Relaxed surfaces of YNi2Ge2 (I4/mmm)

Miller indices refer to the conventional cell with roughly a = 4.0 Å, c = 9.8 Å. A slab's termination, or an adsorbate's site, needn't be the most stable one. Unless it was free, the lattice is the bulk crystal's, which may come from another functional.

A (103) slab (12 Ge, 12 Ni and 6 Y atoms), relaxed in r2SCAN:
30
Lattice="4.0417 0 0 -2.0209 7.7752 0 0 0 29.2182" pbc="T T F"
Ge 0 6.83 7.963
Ni 2.021 1.354 8.092
Ge 0 2.368 8.319
Y 2.021 4.66 8.44
Ni 2.021 7.727 8.835
Ni 0 6.128 10.21
Ge 0 3.792 10.525
Y 2.021 1.479 10.823
Ge 2.021 6.884 11.063
Ni 2.021 4.561 11.445
Ni 0 2.986 12.731
Ge 0 0.678 13.052
Y 0 6.081 13.335
Ge 2.021 3.734 13.632
Ni 2.021 1.417 13.981
Ni 2.021 7.624 15.237
Ge 2.021 5.307 15.587
Y 0 2.96 15.883
Ge 2.021 0.587 16.166
Ni 0 6.055 16.487
Ni 2.021 4.48 17.773
Ge 2.021 2.157 18.156
Y 2.021 7.562 18.396
Ge 0 5.249 18.693
Ni 0 2.912 19.009
Ni 2.021 1.314 20.384
Y 2.021 4.38 20.778
Ge 0 6.673 20.899
Ni 2.021 7.687 21.126
Ge 0 2.211 21.255

A (112) slab (12 Ge, 12 Ni and 6 Y atoms), relaxed in r2SCAN:
30
Lattice="5.6451 0 0 0 5.7159 0 0 0 28.9013" pbc="T T F"
Ge 3.09 0 7.516
Y 4.213 2.858 8.384
Ni 1.437 1.285 8.477
Ni 1.437 4.431 8.477
Ge 5.201 0 8.877
Ge 1.661 2.858 10.111
Ni 5.57 1.429 10.736
Ni 5.57 4.287 10.736
Y 2.771 0 10.791
Ge 3.838 2.858 11.398
Ge 0.24 0 12.569
Ni 4.144 1.408 13.199
Y 1.312 2.858 13.22
Ni 4.144 4.308 13.199
Ge 2.402 0 13.883
Ge 4.405 2.858 15.018
Y 5.495 0 15.681
Ni 2.663 1.45 15.702
Ni 2.663 4.266 15.702
Ge 0.922 2.858 16.332
Ge 2.969 0 17.503
Y 4.036 2.858 18.11
Ni 1.238 1.429 18.165
Ni 1.238 4.287 18.165
Ge 5.146 0 18.79
Ge 1.606 2.858 20.024
Ni 5.37 1.573 20.424
Ni 5.37 4.143 20.424
Y 2.595 0 20.517
Ge 3.717 2.858 21.385

A (101) slab (16 Ge, 16 Ni and 8 Y atoms), relaxed in r2SCAN:
40
Lattice="4.0417 0 0 0 10.542 0 0 0 30.2315" pbc="T T F"
Y 0 0.205 8.02
Ge 0 3.247 8.744
Ge 2.021 8.652 8.707
Ni 2.021 2.176 8.874
Ni 0 7.675 9.04
Ge 0 5.533 9.809
Ge 2.021 0.305 10.191
Ni 2.021 6.729 10.331
Ni 0 1.531 10.449
Y 2.021 3.696 11.359
Y 0 8.993 11.432
Ni 0 5.95 12.104
Ni 2.021 0.686 12.467
Ge 2.021 6.975 12.701
Ge 0 1.796 12.8
Ge 0 4.162 13.685
Ge 2.021 9.307 13.744
Ni 2.021 5.172 14.221
Ni 0 10.435 14.195
Y 0 7.367 15.079
Y 2.021 2.247 15.152
Ni 0 4.443 16.011
Ni 2.021 9.722 16.036
Ge 0 0.307 16.487
Ge 2.021 5.452 16.547
Ge 2.021 7.819 17.432
Ge 0 2.639 17.531
Ni 0 8.928 17.765
Ni 2.021 3.665 18.127
Y 2.021 0.622 18.8
Y 0 5.919 18.873
Ni 2.021 8.084 19.782
Ni 0 2.885 19.901
Ge 0 9.31 20.04
Ge 2.021 4.082 20.422
Ni 2.021 1.94 21.192
Ni 0 7.438 21.358
Ge 0 0.962 21.524
Ge 2.021 6.367 21.488
Y 2.021 9.41 22.212

A (301) slab (32 Ge, 32 Ni and 16 Y atoms), relaxed in r2SCAN:
80
Lattice="4.0417 0 0 0 29.4875 0 0 0 25.9762" pbc="T T F"
Y 0 0.321 7.884
Ge 0 3.545 7.936
Ge 2.021 18.427 8.103
Ni 2.021 2.488 8.264
Ge 0 6.188 8.314
Ni 0 17.423 8.386
Ge 2.021 21.036 8.351
Ni 2.021 7.12 8.864
Ni 0 21.978 8.873
Ge 2.021 27.853 8.982
Y 2.021 24.346 9.132
Y 0 9.618 9.161
Ge 0 13.01 9.214
Ni 2.021 12.002 9.534
Ni 0 26.905 9.457
Ge 0 15.546 9.68
Ge 2.021 0.928 9.939
Ni 0 2.197 9.949
Ni 2.021 16.833 9.933
Y 2.021 4.576 10.276
Y 0 19.365 10.274
Ni 0 6.908 10.619
Ni 2.021 21.712 10.662
Ge 2.021 8.107 10.89
Ge 0 22.913 10.91
Ni 2.021 26.615 11.133
Ge 0 25.413 11.179
Ge 2.021 10.575 11.268
Ni 0 11.798 11.289
Y 2.021 14.184 11.618
Y 0 28.91 11.63
Ni 0 16.567 11.76
Ni 2.021 1.889 12.044
Ge 0 3.046 12.149
Ge 2.021 17.643 12.184
Ge 2.021 20.208 12.503
Ge 0 5.516 12.562
Ni 0 21.372 12.627
Ni 2.021 6.635 12.653
Y 0 9.026 13.004
Y 2.021 23.898 12.972
Ni 2.021 11.553 13.35
Ni 0 26.289 13.323
Ge 2.021 27.409 13.414
Ge 0 12.716 13.473
Ge 2.021 0.391 13.827
Ge 0 15.282 13.792
Ni 0 1.549 13.932
Ni 2.021 16.358 14.216
Y 2.021 4.014 14.346
Y 0 18.741 14.358
Ni 2.021 21.126 14.687
Ge 0 22.35 14.708
Ni 0 6.31 14.844
Ge 2.021 7.512 14.798
Ge 2.021 10.012 15.066
Ge 0 24.818 15.086
Ni 0 11.213 15.314
Ni 2.021 26.016 15.357
Y 2.021 13.559 15.702
Y 0 28.349 15.7
Ni 2.021 1.24 16.027
Ge 0 2.509 16.037
Ni 0 16.092 16.044
Ge 2.021 17.379 16.296
Ni 0 20.923 16.442
Ni 2.021 6.02 16.52
Y 0 8.578 16.844
Ge 2.021 19.915 16.763
Y 2.021 23.307 16.815
Ge 0 5.071 16.994
Ni 2.021 10.946 17.104
Ni 0 25.805 17.112
Ge 0 11.889 17.625
Ni 2.021 15.502 17.59
Ni 0 0.949 17.712
Ge 2.021 26.737 17.662
Ge 0 14.498 17.873
Ge 2.021 29.379 18.04
Y 2.021 3.117 18.093

A (100) slab (12 Ge, 12 Ni and 6 Y atoms), relaxed in r2SCAN:
30
Lattice="4.0417 0 0 0 9.7364 0 0 0 25.4043" pbc="T T F"
Ge 0 3.482 7.408
Ge 0 6.254 7.408
Y 0 0 7.832
Ni 2.021 2.493 7.853
Ni 2.021 7.243 7.853
Y 2.021 4.868 9.542
Ni 0 2.46 9.566
Ni 0 7.277 9.566
Ge 2.021 1.261 9.762
Ge 2.021 8.475 9.762
Ge 0 3.605 11.624
Ge 0 6.131 11.624
Y 0 0 11.746
Ni 2.021 2.448 11.759
Ni 2.021 7.289 11.759
Ni 0 2.421 13.645
Ni 0 7.316 13.645
Y 2.021 4.868 13.659
Ge 2.021 1.263 13.78
Ge 2.021 8.473 13.78
Ge 0 3.607 15.642
Ge 0 6.13 15.642
Ni 2.021 2.408 15.839
Ni 2.021 7.328 15.839
Y 0 0 15.863
Ni 0 2.375 17.552
Y 2.021 4.868 17.573
Ni 0 7.361 17.552
Ge 2.021 1.386 17.996
Ge 2.021 8.35 17.996

A (102) slab (28 Ge, 28 Ni and 14 Y atoms), relaxed in r2SCAN:
70
Lattice="4.0417 0 0 0 25.3093 0 0 0 26.1839" pbc="T T F"
Y 2.021 17.765 8.035
Ni 2.021 1.671 8.091
Ni 2.021 14.492 8.109
Ge 0 15.54 8.088
Ge 0 2.689 8.297
Ge 2.021 24.711 8.379
Ge 2.021 12.216 8.514
Ni 0 0.438 9.132
Ni 0 13.275 9.105
Y 0 22.726 9.285
Y 0 10.168 9.403
Ni 0 19.458 9.423
Ge 2.021 20.523 9.561
Ni 0 6.905 9.684
Ge 2.021 7.918 9.688
Ge 0 4.644 9.917
Ge 0 17.259 10.1
Y 2.021 2.472 10.738
Ni 2.021 5.65 10.714
Ni 2.021 18.36 10.736
Ni 2.021 24.621 10.73
Y 2.021 15.091 10.773
Ni 2.021 11.915 10.872
Ge 0 0.192 11.475
Ge 0 12.855 11.462
Ge 2.021 22.373 11.493
Ge 2.021 9.699 11.61
Ni 0 4.393 12.214
Y 0 20.153 12.277
Ni 0 23.287 12.265
Y 0 7.509 12.363
Ni 0 10.676 12.357
Ni 0 16.964 12.387
Ge 0 2.195 13.134
Ge 2.021 5.169 13.05
Ge 0 14.756 13.123
Ge 2.021 17.918 13.06
Ni 2.021 15.709 13.797
Ni 2.021 21.998 13.827
Y 2.021 25.164 13.821
Ni 2.021 9.386 13.919
Y 2.021 12.52 13.907
Ni 2.021 2.971 13.97
Ge 0 22.974 14.574
Ge 2.021 7.172 14.709
Ge 0 10.3 14.691
Ge 2.021 19.818 14.722
Ni 0 20.758 15.312
Y 0 4.892 15.446
Ni 0 14.313 15.448
Y 0 17.583 15.411
Ni 0 1.714 15.47
Ni 0 8.053 15.454
Ge 2.021 15.414 16.084
Ge 2.021 2.72 16.267
Ni 2.021 0.459 16.5
Ge 0 24.755 16.496
Ge 0 12.15 16.623
Ni 2.021 13.215 16.761
Y 2.021 22.506 16.781
Y 2.021 9.947 16.899
Ni 2.021 6.926 17.052
Ni 2.021 19.398 17.078
Ge 0 20.457 17.67
Ge 0 7.963 17.805
Ge 2.021 4.675 17.887
Ni 0 5.693 18.093
Y 0 14.908 18.149
Ge 2.021 17.133 18.096
Ni 0 18.181 18.075

A (215) slab (16 Ge, 16 Ni and 8 Y atoms), relaxed in r2SCAN:
40
Lattice="8.0336 0 0 -2.95 7.4723 0 0 0 25.2357" pbc="T T F"
Ge 5.218 0.844 7.661
Ni 3.039 0.312 8.023
Ge 1.682 2.153 8.232
Y 2.147 5.141 8.228
Ni 3.944 2.63 8.447
Ge -0.767 5.827 8.828
Ni 5.031 5.387 9.191
Y -1.037 2.852 9.327
Ge 3.754 7.305 9.41
Ni 0.957 0.309 9.547
Ni 1.967 3.097 10.41
Ge 4.203 3.686 10.449
Y 3.944 0.56 10.659
Ge 0.693 4.998 10.839
Ni 2.982 5.649 10.98
Ni 7.003 0.689 11.551
Ge 1.182 1.352 11.701
Y -2.034 5.744 11.957
Ge 5.755 2.596 12.138
Ni -0.045 3.27 12.247
Ni 0.962 5.944 12.988
Ge 3.195 6.618 13.098
Y 2.95 3.47 13.278
Ge 2.685 0.39 13.535
Ni 4.897 1.053 13.685
Ni 5.969 3.565 14.256
Ge 0.223 4.216 14.397
Y -0.078 1.182 14.576
Ge 4.747 5.529 14.787
Ni -1.05 6.117 14.826
Ni 2.91 1.433 15.689
Ge 5.196 1.909 15.825
Y 1.954 6.362 15.909
Ni 3.919 3.827 16.045
Ge 1.684 3.387 16.408
Ni 5.006 6.584 16.789
Y -1.231 4.073 17.008
Ge -0.765 7.061 17.004
Ni 0.828 1.429 17.212
Ge 6.682 0.898 17.575

A (101) slab (8 Ge, 8 Ni and 4 Y atoms), relaxed in r2SCAN with the first 8 atoms held:
20
Lattice="4.0417 0 0 -2.0209 5.271 0 0 0 29.2983" pbc="T T F"
Ni 2.021 0.699 12.316
Ge 0 1.781 12.765
Ge 0 4.113 13.733
Ni 2.021 5.195 14.183
Y 2.021 2.172 15.116
Ni 0 4.42 16.049
Ge 0 0.231 16.498
Ge 0 2.563 17.466
Y 0 0.136 7.956
Ge 0 3.289 8.585
Ni 2.021 2.231 8.802
Ge 2.021 0.301 10.055
Ni 0 1.519 10.396
Y 2.021 3.676 11.368
Ni 2.021 3.644 17.936
Y 2.021 0.625 18.871
Ni 0 2.882 19.792
Ge 2.021 4.049 20.227
Ni 2.021 2.03 21.238
Ge 0 1.028 21.322

A (102) slab (14 Ge, 14 Ni and 7 Y atoms), relaxed in r2SCAN with the first 12 atoms held:
35
Lattice="4.0417 0 0 0 12.6546 0 0 0 26.1839" pbc="T T F"
Ge 0 0.193 11.508
Ge 2.021 9.753 11.566
Ni 0 4.327 12.315
Y 0 7.491 12.315
Ni 0 10.655 12.315
Ge 0 2.135 13.121
Ge 2.021 5.229 13.063
Ni 2.021 3.037 13.869
Ni 2.021 9.364 13.869
Y 2.021 12.528 13.869
Ge 0 10.265 14.618
Ge 2.021 7.172 14.676
Ni 2.021 1.679 8.1
Ge 0 2.709 8.316
Ge 2.021 12.074 8.433
Ni 0 0.453 9.158
Y 0 10.088 9.358
Ni 0 6.869 9.671
Ge 2.021 7.882 9.699
Ge 0 4.613 9.984
Y 2.021 2.458 10.738
Ni 2.021 5.637 10.721
Ni 2.021 11.97 10.779
Ni 0 1.649 15.446
Y 0 4.908 15.393
Ni 0 8.032 15.432
Ge 2.021 2.743 16.125
Ge 0 12.116 16.596
Ni 2.021 0.529 16.747
Y 2.021 9.865 16.851
Ni 2.021 6.795 17.047
Ge 0 7.841 17.776
Ni 0 5.552 18.027
Ge 2.021 4.49 18.114
Y 0 2.267 18.163

A (305) slab (20 Ge, 20 Ni and 10 Y atoms), relaxed in r2SCAN with the first 20 atoms held:
50
Lattice="4.0417 0 0 -2.0209 17.7593 0 0 0 27.2102" pbc="T T F"
Ni 0 11.158 11.528
Ge 0 0.666 11.64
Y 0 8.007 11.805
Ge 0 15.348 11.969
Ni 0 4.855 12.082
Ni 2.021 16.312 12.636
Ge 2.021 5.819 12.748
Y 2.021 13.16 12.913
Ge 0 2.742 13.077
Ni 2.021 10.009 13.19
Ni 2.021 3.706 13.744
Ge 0 10.972 13.856
Y 2.021 0.554 14.021
Ge 2.021 7.895 14.185
Ni 0 15.162 14.298
Ni 0 8.859 14.852
Ge 2.021 16.125 14.964
Y 0 5.707 15.128
Ge 0 13.048 15.293
Ni 0 2.556 15.405
Ni 2.021 1.824 8.107
Ge 0 2.859 8.223
Ge 0 17.367 8.649
Ni 0 7.094 9.215
Ni 0 0.7 9.276
Ge 2.021 8.104 9.339
Ge 0 4.888 9.74
Y 2.021 15.474 9.74
Ni 2.021 12.308 10.347
Ge 0 13.311 10.283
Ni 2.021 5.944 10.396
Y 2.021 2.823 10.674
Ge 2.021 10.097 10.851
Ni 0 17.482 10.994
Ge 2.021 3.621 16.036
Ni 2.021 13.979 15.975
Y 2.021 10.857 16.207
Ni 2.021 7.621 16.552
Ge 0 0.411 16.737
Ni 2.021 1.473 16.83
Ge 0 8.761 17.129
Y 0 15.938 17.221
Ni 0 12.9 17.688
Ge 2.021 5.525 17.942
Ni 0 6.603 17.933
Y 0 3.31 18.106
Ge 2.021 14.007 18.327
Ni 2.021 11.744 18.763
Ge 0 10.691 18.949
Y 2.021 8.497 19.199

A (301) slab (16 Ge, 16 Ni and 8 Y atoms), relaxed in r2SCAN with the first 16 atoms held:
40
Lattice="4.0417 0 0 -2.0209 14.7437 0 0 0 25.6426" pbc="T T F"
Ge 2.021 8.117 10.813
Ge 2.021 10.618 11.159
Ni 0 11.779 11.32
Y 2.021 14.19 11.654
Ni 2.021 1.857 11.987
Ge 0 3.018 12.148
Ge 0 5.519 12.494
Ni 2.021 6.679 12.654
Y 0 9.091 12.988
Ni 2.021 11.502 13.322
Ge 0 12.662 13.482
Ge 2.021 0.42 13.828
Ni 0 1.58 13.989
Y 2.021 3.991 14.323
Ni 0 6.402 14.656
Ge 2.021 7.563 14.817
Y 0 0.251 7.897
Ge -0.001 3.5 7.925
Ni 2.02 2.442 8.236
Ge 0 6.157 8.271
Ni 2.021 7.089 8.807
Ge 0 13.069 9.064
Y -0.001 9.643 9.151
Ni 2.021 12.132 9.496
Ge 2.02 0.889 9.914
Ni -0.001 2.173 9.942
Y 2.021 4.549 10.248
Ni 0 6.911 10.563
Ge 2.022 10.032 15.084
Ni 0.001 11.204 15.352
Y 2.021 13.523 15.711
Ni 2.021 1.29 16.016
Ge 0.001 2.539 16.147
Ni 2.021 6.08 16.473
Ge 0 5.066 16.687
Y 0 8.573 16.874
Ni 2.021 10.944 17.133
Ni 0.001 0.749 17.568
Ge 0 11.884 17.659
Ge 0.001 14.498 17.884
